Relaxed surfaces of HfSnRh2 (I4/mmm)

Miller indices refer to the conventional cell with roughly a = 4.2 Å, c = 7.4 Å. A slab's termination, or an adsorbate's site, needn't be the most stable one. Unless it was free, the lattice is the bulk crystal's, which may come from another functional.

A (112) slab with Rh4Sn4 beyond the crystal's formula (Hf4Rh12Sn8), relaxed in r2SCAN:
24
Lattice="4.765 0 0 0 6.006 0 0 0 26.658" pbc="T T F"
Sn 0.554 0 7.219
Sn 0.558 3.003 7.486
Rh 2.927 1.496 7.688
Rh 2.927 4.51 7.688
Rh 0.581 1.473 9.829
Hf 3.027 3.003 9.804
Rh 0.581 4.533 9.829
Sn 3.014 0 9.883
Hf 0.987 0 12.15
Sn 0.987 3.003 12.097
Rh 3.383 1.495 12.217
Rh 3.383 4.511 12.217
Rh 1.449 1.508 14.441
Rh 1.449 4.498 14.441
Hf 3.846 3.003 14.508
Sn 3.846 0 14.561
Rh 4.252 1.53 16.829
Sn 1.819 3.003 16.775
Rh 4.252 4.476 16.829
Hf 1.805 0 16.854
Rh 1.906 1.507 18.97
Rh 1.906 4.499 18.97
Sn 4.275 0 19.172
Sn 4.278 3.003 19.439

A (112) slab with Rh4Sn6 beyond the crystal's formula (Hf8Rh20Sn14), relaxed in r2SCAN:
42
Lattice="4.765 0 0 0 12.012 0 0 0 31.3211" pbc="T T F"
Sn 0.647 0.004 9.611
Sn 0.664 3.06 9.934
Sn 0.659 8.96 9.934
Rh 3.029 1.523 10.073
Rh 3.02 10.483 10.071
Hf 3.078 3.047 12.098
Sn 3.068 6.007 12.07
Hf 3.074 8.966 12.1
Rh 0.626 1.469 12.209
Rh 0.622 10.545 12.209
Sn 3.041 12.011 12.212
Rh 0.669 4.52 12.262
Rh 0.664 7.496 12.263
Hf 1.005 0.007 14.52
Rh 3.374 1.509 14.49
Sn 0.997 3.002 14.46
Rh 3.348 4.525 14.496
Hf 1.008 6.003 14.525
Rh 3.342 7.494 14.507
Sn 0.998 9.016 14.455
Rh 3.367 10.497 14.5
Rh 1.49 1.515 16.814
Hf 3.824 3.006 16.796
Rh 1.485 4.484 16.826
Rh 1.459 7.5 16.831
Hf 3.828 9.002 16.801
Rh 1.466 10.524 16.821
Sn 3.835 6.007 16.862
Sn 3.835 12.005 16.866
Rh 4.168 1.513 19.058
Rh 4.164 4.489 19.059
Rh 4.207 7.54 19.112
Sn 1.791 9.01 19.109
Rh 4.211 10.476 19.112
Hf 1.758 0.043 19.221
Hf 1.754 5.962 19.224
Sn 1.764 3.002 19.251
Rh 1.804 7.486 21.248
Rh 1.813 10.538 21.25
Sn 4.174 0.049 21.387
Sn 4.168 5.949 21.387
Sn 4.186 9.005 21.71

A (112) slab with Rh2Sn6 beyond the crystal's formula (Hf8Rh18Sn14), relaxed in r2SCAN:
40
Lattice="4.765 0 0 0 12.012 0 0 0 31.3211" pbc="T T F"
Sn 0.71 0.031 9.752
Sn 0.719 8.972 9.917
Sn 0.768 3.121 9.957
Rh 3.096 10.397 10.068
Sn 3.091 0.049 12.091
Hf 3.137 3.04 12.129
Sn 3.114 6.013 12.061
Hf 3.106 8.986 12.111
Rh 0.695 1.517 12.242
Rh 0.664 10.562 12.241
Rh 0.73 4.534 12.288
Rh 0.704 7.509 12.285
Hf 1.019 0.005 14.523
Rh 3.351 1.51 14.465
Sn 1 3.008 14.492
Rh 3.342 4.513 14.453
Hf 1.027 6.016 14.536
Rh 3.345 7.496 14.493
Sn 1.001 9.023 14.478
Rh 3.354 10.521 14.473
Rh 1.487 1.513 16.828
Hf 3.806 2.993 16.785
Sn 3.832 6.001 16.829
Hf 3.813 9.004 16.798
Rh 1.479 10.5 16.848
Sn 3.831 11.998 16.843
Rh 1.491 4.496 16.868
Rh 1.481 7.499 16.857
Rh 4.129 1.5 19.036
Rh 4.103 4.475 19.033
Rh 4.138 7.492 19.079
Rh 4.169 10.458 19.08
Hf 1.726 0.023 19.21
Hf 1.695 5.969 19.192
Sn 1.742 8.96 19.23
Sn 1.718 2.996 19.26
Rh 1.736 10.624 21.253
Sn 4.113 0.037 21.404
Sn 4.064 5.887 21.364
Sn 4.123 8.978 21.569

A (112) slab with Rh4Sn6 beyond the crystal's formula (Hf8Rh20Sn14), relaxed in r2SCAN:
42
Lattice="4.765 0 0 0 12.012 0 0 0 28.9895" pbc="T T F"
Sn 2.825 0 7.704
Sn 0.486 6.006 9.542
Hf 0.439 0 9.788
Sn 0.46 3.001 9.794
Sn 0.46 9.011 9.794
Rh 2.807 1.491 9.941
Rh 2.807 10.52 9.941
Rh 2.856 4.484 10.021
Rh 2.856 7.528 10.021
Sn 2.946 0 12.157
Rh 0.537 1.491 12.151
Hf 2.978 3.033 12.165
Rh 0.541 4.526 12.171
Sn 2.971 6.006 12.183
Rh 0.541 7.486 12.171
Hf 2.978 8.979 12.165
Rh 0.537 10.521 12.151
Hf 0.979 0 14.504
Rh 3.366 1.491 14.488
Sn 0.98 3.003 14.495
Rh 3.359 4.515 14.501
Hf 0.981 6.006 14.486
Rh 3.359 7.497 14.501
Sn 0.98 9.009 14.495
Rh 3.366 10.521 14.488
Sn 3.754 0 16.807
Rh 1.419 1.48 16.818
Hf 3.747 2.973 16.824
Rh 1.423 4.515 16.838
Sn 3.779 6.006 16.833
Rh 1.423 7.497 16.838
Hf 3.747 9.039 16.824
Rh 1.419 10.532 16.818
Rh 3.869 1.522 18.969
Rh 3.918 4.515 19.048
Rh 3.918 7.497 19.048
Rh 3.869 10.49 18.969
Sn 1.5 3.005 19.196
Hf 1.521 6.006 19.202
Sn 1.5 9.007 19.196
Sn 1.474 0 19.448
Sn 3.9 6.006 21.286

A (112) slab with Rh2Sn6 beyond the crystal's formula (Hf8Rh18Sn14), relaxed in r2SCAN:
40
Lattice="4.765 0 0 0 12.012 0 0 0 28.9895" pbc="T T F"
Sn 2.827 0.096 7.76
Sn 0.52 5.99 9.673
Hf 0.446 0.021 9.8
Sn 0.466 9.025 9.767
Sn 0.491 3.032 9.867
Rh 2.824 1.506 10.033
Rh 2.863 7.607 10.025
Rh 2.815 10.541 9.952
Sn 2.966 5.945 12.048
Rh 0.535 1.475 12.158
Hf 2.98 3.025 12.176
Rh 0.553 4.508 12.244
Rh 0.54 7.462 12.175
Hf 2.986 8.961 12.174
Rh 0.546 10.495 12.166
Sn 2.949 11.99 12.179
Hf 0.963 -0.001 14.507
Rh 3.383 1.503 14.464
Sn 0.98 3.003 14.495
Rh 3.342 4.503 14.525
Hf 0.997 6.007 14.482
Rh 3.352 7.476 14.471
Sn 0.98 9.009 14.495
Rh 3.373 10.542 14.519
Rh 1.407 1.498 16.745
Hf 3.745 2.981 16.814
Rh 1.425 4.531 16.832
Sn 3.776 6.028 16.81
Rh 1.414 7.523 16.824
Hf 3.739 9.057 16.815
Rh 1.42 10.556 16.815
Sn 3.759 0.061 16.941
Rh 3.901 4.5 18.956
Rh 3.91 7.477 19.038
Rh 3.862 10.411 18.964
Sn 1.469 2.974 19.123
Hf 1.514 5.985 19.19
Sn 1.494 8.993 19.222
Sn 1.439 0.016 19.316
Sn 3.898 5.91 21.23

A (112) slab with Sn6 beyond the crystal's formula (Hf8Rh16Sn14), relaxed in r2SCAN:
38
Lattice="7.6666 0 0 1.7434 7.4658 0 0 0 31.3211" pbc="T T F"
Sn 3.055 0.813 9.904
Sn 5.494 2.856 9.931
Sn 7.261 5.561 9.891
Sn 3.636 5.084 12.016
Sn 6.705 1.2 12.093
Hf 1.31 3.162 12.104
Rh 1.675 0.388 12.24
Rh 3.898 2.347 12.183
Rh 6.227 4.194 12.217
Rh 8.672 5.905 12.258
Hf 6.038 6.899 12.299
Rh 2.604 3.936 14.408
Sn 2.974 1.137 14.492
Rh 7.958 2.047 14.451
Hf 5.321 2.924 14.489
Sn 7.645 4.795 14.472
Rh 4.988 5.757 14.522
Hf 2.39 6.676 14.492
Rh 5.651 0.16 14.558
Sn 7.121 0.751 16.849
Hf 1.779 2.622 16.832
Sn 4.125 4.41 16.829
Rh 1.448 5.387 16.763
Hf 6.453 6.336 16.829
Rh 3.855 7.256 16.8
Rh 4.495 1.61 16.913
Rh 6.808 3.499 16.87
Hf 2.805 6.113 19.022
Rh 0.872 1.353 19.104
Rh 3.201 3.199 19.138
Rh 5.425 5.159 19.081
Rh 7.838 7.107 19.063
Hf 5.789 2.384 19.217
Sn 8.062 4.347 19.228
Sn 3.464 0.463 19.305
Sn 1.605 2.691 21.39
Sn 4.044 4.733 21.417
Sn 9.248 7.451 21.43

A (112) slab with Rh4Sn4 beyond the crystal's formula (Hf8Rh20Sn12), relaxed in r2SCAN:
40
Lattice="7.6666 0 0 1.7434 7.4658 0 0 0 24.3264" pbc="T T F"
Sn 5.021 3.334 7.154
Sn 2.628 1.437 7.404
Sn 7.413 5.234 7.404
Hf 2.064 7.062 7.628
Rh 5.302 0.543 7.67
Rh 7.676 2.426 7.67
Rh 2.364 4.262 7.673
Rh 4.722 6.133 7.673
Rh 1.498 0.494 9.847
Sn 6.528 1.435 9.84
Rh 3.866 2.352 9.813
Hf 1.245 3.262 9.803
Rh 6.24 4.236 9.813
Rh 8.588 6.119 9.847
Hf 5.95 6.996 9.803
Sn 3.616 5.106 9.854
Hf 5.299 2.984 12.124
Rh 5.633 0.177 12.163
Sn 2.962 1.099 12.163
Rh 7.957 2.021 12.163
Rh 2.656 3.897 12.163
Sn 7.667 4.832 12.163
Rh 5.011 5.766 12.163
Hf 2.367 6.68 12.203
Sn 7.062 0.763 14.486
Rh 4.425 1.703 14.479
Hf 1.716 2.668 14.524
Rh 6.745 3.544 14.479
Sn 4.051 4.558 14.473
Rh 1.426 5.427 14.514
Hf 6.422 6.401 14.524
Rh 3.8 7.311 14.514
Rh 0.621 1.655 16.656
Hf 5.603 2.602 16.698
Rh 2.945 3.53 16.653
Rh 5.303 5.401 16.653
Rh 7.657 7.238 16.656
Sn 3.295 0.76 16.922
Sn 7.92 4.43 16.922
Sn 2.645 6.329 17.173

A (112) slab with Sn6 beyond the crystal's formula (Hf8Rh16Sn14), relaxed in r2SCAN:
38
Lattice="4.765 0 0 0 12.012 0 0 0 28.9895" pbc="T T F"
Sn 2.83 0 7.791
Hf 0.447 0 9.795
Sn 0.459 3.016 9.845
Sn 1.16 6.006 9.837
Sn 0.459 8.996 9.845
Rh 2.817 1.514 10.015
Rh 2.817 10.498 10.015
Hf 2.999 3.057 12.149
Sn 3.058 6.006 12.124
Hf 2.999 8.955 12.149
Sn 2.969 0 12.167
Rh 0.559 1.509 12.161
Rh 0.578 4.526 12.224
Rh 0.578 7.486 12.224
Rh 0.559 10.503 12.161
Rh 3.377 1.503 14.446
Rh 3.377 10.509 14.446
Hf 0.969 0 14.479
Sn 0.98 3.003 14.495
Rh 3.348 4.503 14.543
Hf 0.991 6.006 14.51
Rh 3.348 7.509 14.543
Sn 0.98 9.009 14.495
Rh 1.382 1.48 16.765
Hf 3.727 2.949 16.84
Rh 1.401 4.497 16.828
Sn 3.756 6.006 16.823
Rh 1.401 7.515 16.828
Hf 3.727 9.063 16.84
Rh 1.382 10.532 16.765
Sn 3.667 0 16.866
Rh 3.908 4.492 18.975
Rh 3.908 7.52 18.975
Sn 1.501 2.99 19.144
Sn 1.501 9.022 19.144
Sn 0.8 0 19.153
Hf 1.513 6.006 19.195
Sn 3.895 6.006 21.199
